Relaxed structures from a DFT study of Al on Si's site at the stacking fault on (001) in TiSi2 (Fddd)

They can include metastable forms and reference structures, such as a clean host or a free molecule. Learned potentials proposed many of the starting structures, and made any amorphous part.

A guest at one site (AlSi71Ti36), relaxed in r2SCAN:
108
Lattice="7.1151 4.1322 0 -7.1573 4.1322 0 -1.1788 -2.0661 25.6527" pbc="T T T"
Si 1.158 0.674 1.022
Ti -1.201 2.067 1.025
Ti 3.557 2.066 1.025
Si -3.563 3.456 1.022
Si 1.195 3.457 1.022
Si 5.952 3.457 1.022
Si -1.242 4.806 1.023
Si 3.516 4.806 1.022
Ti 1.157 6.199 1.025
Ti -4.782 4.13 3.15
Ti -0.025 4.131 3.149
Si 0.014 1.391 3.153
Si -2.418 2.741 3.153
Si 2.34 2.741 3.154
Ti 4.733 4.131 3.15
Si -2.386 5.523 3.154
Si 2.372 5.522 3.153
Si -0.061 6.872 3.154
Ti -0.002 0.001 5.281
Si -2.363 1.387 5.279
Si 2.394 1.387 5.278
Si -4.8 2.742 5.279
Si -0.044 2.742 5.278
Si 4.715 2.741 5.28
Ti -2.4 4.132 5.282
Ti 2.356 4.133 5.283
Si -0.005 5.519 5.281
Si -1.23 0.676 7.416
Ti -3.583 2.062 7.395
Ti 1.176 2.069 7.394
Si -5.93 3.459 7.409
Si -1.172 3.457 7.415
Si 3.586 3.459 7.413
Si -3.629 4.805 7.412
Si 1.124 4.802 7.42
Ti -1.225 6.196 7.4
Si 1.143 0.698 9.536
Si -3.547 3.436 9.538
Ti -1.203 2.07 9.569
Ti 3.557 2.067 9.555
Si 1.214 3.434 9.56
Si 5.96 3.439 9.551
Si -1.238 4.824 9.561
Si 3.509 4.821 9.554
Ti 1.164 6.203 9.56
Ti -4.799 4.118 11.621
Si 0.018 1.329 11.703
Si -2.431 2.821 11.725
Si 2.362 2.756 11.725
Ti -0.015 4.117 11.687
Ti 4.74 4.144 11.68
Si -2.368 5.487 11.691
Si 2.37 5.457 11.702
Si -0.049 6.935 11.697
Si -5.906 3.425 13.845
Al -3.595 4.842 13.85
Si -1.208 0.745 13.857
Ti -3.577 2.011 13.882
Ti 1.145 2.095 13.889
Si -1.221 3.429 13.876
Si 3.585 3.414 13.858
Si 1.141 4.872 13.858
Ti -1.176 6.23 13.881
Ti -0.002 -0.006 15.999
Si -2.34 1.377 16.019
Si 2.39 1.375 16.029
Si 4.708 2.736 15.992
Si -4.778 2.789 15.997
Si -0.049 2.763 16.021
Ti 2.363 4.139 15.998
Si 0.016 5.507 16.017
Ti -2.374 4.125 16.065
Si -4.733 1.393 18.145
Si -7.187 2.74 18.149
Si 2.325 2.736 18.145
Ti -2.38 -0.005 18.164
Si 0.028 1.389 18.155
Si -2.43 2.73 18.169
Ti -4.777 4.131 18.179
Ti -0.026 4.131 18.174
Si -2.377 5.528 18.167
Si -1.162 -0.677 20.288
Si -3.599 0.677 20.286
Si 1.157 0.677 20.29
Ti -5.959 2.065 20.284
Ti -1.2 2.062 20.293
Ti 3.553 2.066 20.288
Si -3.56 3.455 20.294
Si 1.197 3.457 20.29
Si -1.24 4.81 20.294
Si -1.218 0.673 22.418
Ti -3.578 2.065 22.42
Ti 1.178 2.066 22.42
Si -5.943 3.456 22.415
Si -1.187 3.457 22.418
Si 3.572 3.457 22.415
Si -3.617 4.807 22.417
Si 1.141 4.807 22.414
Ti -1.221 6.199 22.421
Ti -0.002 -0.002 24.545
Si -2.362 1.391 24.548
Si 2.396 1.391 24.547
Si -4.798 2.74 24.547
Si -0.041 2.74 24.548
Si 4.717 2.741 24.548
Ti -2.403 4.131 24.546
Ti 2.355 4.131 24.545
Si -0.003 5.523 24.548

A guest at one site (AlSi71Ti36), relaxed in r2SCAN:
108
Lattice="7.1151 4.1322 0 -7.1573 4.1322 0 -1.1788 -2.0661 25.6527" pbc="T T T"
Si 1.162 0.674 1.024
Ti -1.197 2.067 1.027
Ti 3.561 2.067 1.027
Si -3.558 3.457 1.025
Si 1.199 3.457 1.024
Si 5.956 3.457 1.024
Si -1.238 4.807 1.024
Si 3.52 4.807 1.024
Ti 1.161 6.199 1.027
Si 0.016 1.387 3.155
Si -2.415 2.738 3.155
Si 2.342 2.738 3.156
Ti -4.78 4.127 3.152
Ti -0.022 4.128 3.151
Ti 4.735 4.128 3.152
Si -2.383 5.52 3.155
Si 2.374 5.519 3.156
Si -0.058 6.87 3.156
Ti 0 -0.003 5.284
Si -2.362 1.383 5.281
Si 2.396 1.384 5.28
Si -4.798 2.738 5.281
Si -0.041 2.738 5.279
Si 4.716 2.738 5.281
Ti -2.4 4.129 5.282
Ti 2.358 4.129 5.285
Si -0.005 5.516 5.281
Si -1.232 0.665 7.416
Ti -3.582 2.058 7.398
Ti 1.174 2.058 7.395
Si -5.929 3.451 7.416
Si -1.172 3.453 7.413
Si 3.585 3.451 7.416
Si -3.632 4.799 7.414
Si 1.126 4.799 7.417
Ti -1.225 6.19 7.398
Si 1.15 0.686 9.547
Si 1.202 3.429 9.548
Ti -1.204 2.06 9.556
Ti 3.559 2.059 9.561
Si -3.552 3.431 9.551
Si 5.961 3.428 9.557
Si -1.249 4.815 9.551
Si 3.508 4.816 9.555
Ti 1.157 6.193 9.566
Si 0.003 1.322 11.688
Si -2.422 2.794 11.701
Si 2.348 2.792 11.689
Ti -4.784 4.125 11.669
Ti -0.023 4.118 11.676
Ti 4.729 4.121 11.685
Si -2.389 5.452 11.713
Si 2.371 5.461 11.709
Si -0.058 6.925 11.71
Ti 1.153 2.088 13.816
Si -3.617 4.848 13.836
Si -1.227 0.743 13.85
Ti -3.589 2.062 13.884
Si -5.938 3.437 13.873
Si -1.189 3.398 13.85
Si 3.546 3.38 13.881
Si 1.128 4.875 13.85
Ti -1.225 6.209 13.887
Ti -0.053 -0.024 16.001
Si -2.35 1.388 16.011
Al 2.379 1.388 16.011
Si -0.01 2.748 15.993
Si -4.804 2.811 16.025
Si 4.711 2.78 16.016
Ti -2.365 4.117 15.996
Ti 2.355 4.186 16.003
Si 0.007 5.512 16.01
Si 0.063 1.391 18.131
Si -2.415 5.524 18.13
Ti -2.364 0.015 18.172
Si -4.726 1.402 18.161
Si -7.186 2.736 18.159
Si -2.43 2.742 18.156
Si 2.341 2.765 18.166
Ti -4.773 4.115 18.223
Ti -0.03 4.134 18.163
Si -1.154 -0.672 20.289
Si -3.589 0.684 20.294
Si 1.165 0.688 20.302
Ti -5.95 2.073 20.291
Ti -1.189 2.069 20.28
Ti 3.563 2.07 20.294
Si -3.546 3.457 20.305
Si 1.202 3.462 20.285
Si -1.235 4.822 20.281
Si -1.211 0.681 22.416
Ti -3.571 2.069 22.427
Ti 1.185 2.074 22.423
Si -5.937 3.461 22.421
Si -1.179 3.463 22.412
Si 3.58 3.463 22.418
Si -3.611 4.81 22.422
Si 1.146 4.811 22.418
Ti -1.215 6.203 22.42
Ti 0.002 0 24.548
Si -0.037 2.742 24.549
Si 4.722 2.741 24.55
Ti -2.397 4.132 24.547
Ti 2.36 4.132 24.547
Si 0.002 5.525 24.549
Si -2.356 1.392 24.551
Si 2.401 1.392 24.55
Si -4.793 2.743 24.551

A guest at one site (AlSi71Ti36), relaxed in r2SCAN:
108
Lattice="7.1151 4.1322 0 -7.1573 4.1322 0 -1.1788 -2.0661 25.6527" pbc="T T T"
Si 1.158 0.672 1.028
Ti -1.201 2.065 1.029
Ti 3.556 2.065 1.03
Si -3.564 3.455 1.028
Si 1.195 3.455 1.026
Si 5.952 3.454 1.026
Si -1.242 4.804 1.025
Si 3.516 4.803 1.027
Ti 1.157 6.196 1.029
Si 0.014 1.388 3.158
Si -2.418 2.738 3.158
Si 2.339 2.739 3.158
Ti -4.783 4.128 3.155
Ti -0.025 4.128 3.155
Ti 4.733 4.128 3.154
Si -2.386 5.52 3.157
Si 2.371 5.52 3.158
Si -0.06 6.871 3.158
Ti -0.002 -0.002 5.287
Si -2.364 1.385 5.283
Si 2.394 1.386 5.283
Si -4.8 2.739 5.283
Si -0.042 2.739 5.284
Si 4.715 2.739 5.283
Ti -2.401 4.131 5.286
Ti 2.356 4.131 5.286
Si -0.006 5.517 5.283
Si -1.233 0.671 7.418
Ti -3.583 2.062 7.4
Ti 1.175 2.062 7.401
Si -5.929 3.456 7.417
Si -1.172 3.456 7.417
Si 3.585 3.455 7.417
Si -3.632 4.804 7.418
Si 1.125 4.803 7.418
Ti -1.225 6.194 7.4
Si 1.151 0.689 9.553
Ti -1.201 2.065 9.564
Ti 3.557 2.065 9.564
Si -3.551 3.436 9.553
Si 1.205 3.437 9.555
Si 5.962 3.436 9.552
Si -1.248 4.82 9.555
Si 3.508 4.822 9.553
Ti 1.16 6.196 9.564
Si 0.016 1.335 11.7
Si -2.417 2.801 11.705
Si 2.346 2.806 11.707
Ti -4.777 4.134 11.677
Ti -0.021 4.132 11.681
Ti 4.734 4.129 11.675
Si -2.386 5.464 11.703
Si 2.375 5.464 11.706
Si -0.055 6.932 11.699
Si -1.232 0.744 13.834
Si -5.941 3.4 13.84
Ti -3.586 2.075 13.886
Ti 1.176 2.067 13.875
Si -1.191 3.407 13.856
Si 3.577 3.398 13.863
Si -3.616 4.873 13.854
Si 1.142 4.863 13.86
Ti -1.225 6.207 13.866
Ti -0.001 0.036 15.93
Si -2.346 1.387 16.003
Si 2.409 1.392 16.002
Si -4.831 2.776 16.027
Si -0.043 2.761 16.002
Si 4.756 2.776 16.024
Ti -2.408 4.134 16
Ti 2.372 4.144 16.002
Si -0.004 5.495 15.987
Si 0.035 1.351 18.133
Si -2.423 2.738 18.15
Si 2.329 2.749 18.148
Al -7.152 2.757 18.138
Si -2.366 5.527 18.149
Ti -2.409 0.024 18.17
Si -4.765 1.42 18.162
Ti -0.017 4.095 18.163
Ti -4.716 4.17 18.166
Si -1.168 -0.676 20.303
Si 1.156 0.648 20.268
Si -3.593 0.683 20.296
Ti -5.934 2.053 20.343
Ti -1.186 2.072 20.28
Ti 3.555 2.061 20.282
Si -3.547 3.454 20.296
Si 1.207 3.455 20.292
Si -1.206 4.846 20.27
Si -1.219 0.672 22.41
Ti -3.582 2.064 22.426
Ti 1.177 2.058 22.415
Si -5.946 3.459 22.43
Si -1.189 3.459 22.408
Si 3.572 3.454 22.419
Si -3.616 4.805 22.415
Si 1.141 4.794 22.432
Ti -1.22 6.196 22.43
Si 2.394 1.389 24.55
Si -0.043 2.738 24.546
Ti -2.401 4.129 24.547
Ti -0.005 -0.003 24.551
Si -2.36 1.39 24.551
Si -4.798 2.739 24.555
Si 4.714 2.738 24.552
Ti 2.357 4.126 24.554
Si -0.001 5.521 24.555

A guest at one site (AlSi71Ti36), relaxed in r2SCAN:
108
Lattice="7.1151 4.1322 0 -7.1573 4.1322 0 -1.1788 -2.0661 25.6527" pbc="T T T"
Si 1.16 0.672 1.025
Ti -1.202 2.059 1.024
Ti 3.559 2.063 1.04
Si -3.565 3.459 1.019
Si 1.196 3.454 1.029
Si 5.95 3.459 1.041
Si -1.24 4.793 1.043
Si 3.516 4.804 1.021
Ti 1.155 6.196 1.035
Si 0.013 1.387 3.16
Si -2.419 2.738 3.156
Si 2.338 2.737 3.162
Ti -4.781 4.128 3.156
Ti -0.022 4.125 3.163
Ti 4.731 4.128 3.16
Si -2.383 5.519 3.166
Si 2.373 5.52 3.161
Si -0.059 6.87 3.165
Ti -0.001 -0.003 5.291
Si -2.362 1.385 5.287
Si 2.395 1.383 5.286
Si -4.799 2.738 5.286
Si -0.042 2.737 5.288
Si 4.716 2.737 5.288
Ti -2.401 4.128 5.291
Ti 2.357 4.129 5.291
Si -0.007 5.516 5.289
Si -1.232 0.669 7.422
Ti -3.583 2.06 7.404
Ti 1.175 2.06 7.404
Si -5.929 3.453 7.421
Si -1.172 3.453 7.422
Si 3.586 3.453 7.421
Si -3.632 4.801 7.422
Si 1.126 4.801 7.422
Ti -1.225 6.192 7.405
Si 1.152 0.686 9.558
Ti -1.199 2.062 9.568
Ti 3.558 2.062 9.569
Si -3.552 3.433 9.557
Si 1.205 3.434 9.557
Si 5.963 3.434 9.557
Si -1.248 4.818 9.558
Si 3.509 4.818 9.558
Ti 1.158 6.194 9.568
Si 0.016 1.329 11.708
Si -2.415 2.799 11.706
Si 2.342 2.799 11.706
Ti -4.779 4.128 11.682
Ti -0.022 4.128 11.681
Ti 4.736 4.128 11.682
Si -2.384 5.46 11.708
Si 2.373 5.461 11.708
Si -0.058 6.931 11.705
Si -1.219 0.736 13.854
Ti -3.582 2.069 13.879
Ti 1.174 2.071 13.879
Si -5.947 3.399 13.856
Si -1.187 3.399 13.856
Si 3.569 3.399 13.854
Si -3.62 4.868 13.853
Si 1.136 4.87 13.852
Ti -1.224 6.201 13.878
Ti -0.003 0.004 15.996
Si -2.354 1.381 16.004
Si 2.402 1.381 16
Si -4.811 2.762 16.004
Si -0.053 2.763 16.011
Si 4.707 2.765 16.001
Ti -2.404 4.133 15.991
Ti 2.352 4.138 15.988
Si 0.002 5.51 16.006
Si -4.73 1.397 18.14
Si -7.188 2.745 18.146
Si 2.315 2.75 18.128
Si -2.368 5.523 18.129
Ti -2.381 0.003 18.156
Si 0.031 1.391 18.152
Si -2.432 2.744 18.15
Ti -4.779 4.139 18.15
Ti -0.027 4.139 18.167
Ti 3.559 2.097 20.216
Si -1.155 -0.661 20.275
Si -3.59 0.681 20.275
Si 1.211 0.693 20.3
Ti -5.963 2.067 20.28
Ti -1.186 2.077 20.283
Si -3.563 3.449 20.265
Si 1.204 3.467 20.278
Si -1.266 4.823 20.302
Si -1.215 0.683 22.411
Ti -3.574 2.031 22.411
Ti 1.149 2.09 22.42
Si 3.578 3.417 22.397
Si -5.937 3.461 22.412
Si -1.219 3.483 22.427
Al -3.589 4.825 22.412
Si 1.147 4.806 22.414
Ti -1.162 6.234 22.416
Ti -0.003 -0.005 24.544
Si 4.714 2.712 24.529
Si -4.764 2.776 24.531
Ti 2.371 4.139 24.542
Si -2.35 1.392 24.553
Si 2.388 1.393 24.566
Si -0.037 2.746 24.556
Ti -2.375 4.118 24.607
Si 0.011 5.522 24.556

A guest at one site (AlSi71Ti36), relaxed in r2SCAN:
108
Lattice="7.1151 4.1322 0 -7.1573 4.1322 0 -1.1788 -2.0661 25.6527" pbc="T T T"
Si 1.155 0.661 1.032
Ti -1.194 2.067 1.026
Si 1.223 3.446 1.006
Si 5.907 3.445 1.007
Si -3.566 3.457 1.032
Si -1.246 4.799 1.029
Si 3.521 4.816 1.042
Ti 1.145 6.19 1.024
Ti 3.556 2.037 1.088
Si 0.016 1.387 3.158
Si -2.414 2.738 3.163
Si 2.341 2.744 3.175
Ti -4.776 4.131 3.162
Ti -0.015 4.128 3.151
Ti 4.736 4.127 3.167
Si -2.373 5.515 3.176
Si 2.375 5.521 3.154
Si -0.059 6.876 3.152
Ti 0.001 -0.002 5.29
Si -2.358 1.387 5.29
Si 2.397 1.385 5.292
Si -4.798 2.739 5.289
Si -0.038 2.741 5.287
Si 4.718 2.737 5.294
Ti -2.397 4.128 5.298
Ti 2.36 4.133 5.294
Si -0.001 5.519 5.283
Si -1.229 0.67 7.423
Ti -3.58 2.061 7.406
Ti 1.178 2.062 7.407
Si -5.926 3.454 7.422
Si -1.167 3.454 7.425
Si 3.589 3.454 7.424
Si -3.628 4.804 7.426
Si 1.127 4.803 7.423
Ti -1.22 6.193 7.407
Si 1.155 0.687 9.56
Ti -1.196 2.063 9.571
Ti 3.562 2.064 9.571
Si -3.548 3.435 9.559
Si 1.209 3.435 9.559
Si 5.966 3.435 9.559
Si -1.245 4.82 9.56
Si 3.513 4.82 9.56
Ti 1.162 6.196 9.57
Si 0.019 1.33 11.71
Si -2.412 2.801 11.708
Si 2.346 2.801 11.708
Ti -4.776 4.13 11.684
Ti -0.018 4.129 11.684
Ti 4.74 4.13 11.684
Si -2.38 5.462 11.71
Si 2.377 5.463 11.71
Si -0.054 6.933 11.708
Si -1.217 0.738 13.856
Ti -3.579 2.071 13.882
Ti 1.179 2.071 13.881
Si -5.942 3.4 13.858
Si -1.185 3.401 13.857
Si 3.573 3.399 13.858
Si -3.615 4.87 13.855
Si 1.141 4.87 13.855
Ti -1.222 6.204 13.881
Ti 0 0.005 15.994
Si -2.352 1.38 16.007
Si 2.406 1.382 16.005
Si -4.806 2.764 16.007
Si -0.046 2.766 16.005
Si 4.709 2.766 16.007
Ti -2.401 4.137 15.995
Ti 2.357 4.138 15.995
Si 0.006 5.514 16.004
Si -4.723 1.398 18.148
Si 0.032 1.397 18.138
Si -7.184 2.746 18.144
Si -2.429 2.745 18.143
Si 2.326 2.747 18.138
Si -2.365 5.53 18.142
Ti -2.376 0.006 18.162
Ti -4.772 4.138 18.157
Ti -0.02 4.142 18.154
Si -1.159 -0.672 20.282
Si -3.591 0.679 20.289
Si 1.166 0.679 20.266
Ti -5.955 2.076 20.282
Ti -1.196 2.07 20.272
Ti 3.557 2.071 20.266
Si -3.558 3.461 20.286
Si 1.199 3.472 20.264
Si -1.237 4.816 20.277
Si -1.228 0.68 22.403
Ti -3.591 2.062 22.417
Ti 1.155 2.082 22.352
Si 3.542 3.424 22.427
Si -5.936 3.488 22.428
Si -1.185 3.455 22.401
Si -3.605 4.809 22.393
Si 1.132 4.809 22.405
Ti -1.216 6.205 22.415
Ti -0.058 -0.034 24.543
Si -2.365 1.395 24.544
Al 2.371 1.376 24.545
Si -0.004 2.717 24.531
Si 4.714 2.739 24.545
Ti -2.368 4.111 24.538
Ti 2.355 4.17 24.547
Si -0.002 5.518 24.547
Si -4.8 2.783 24.56
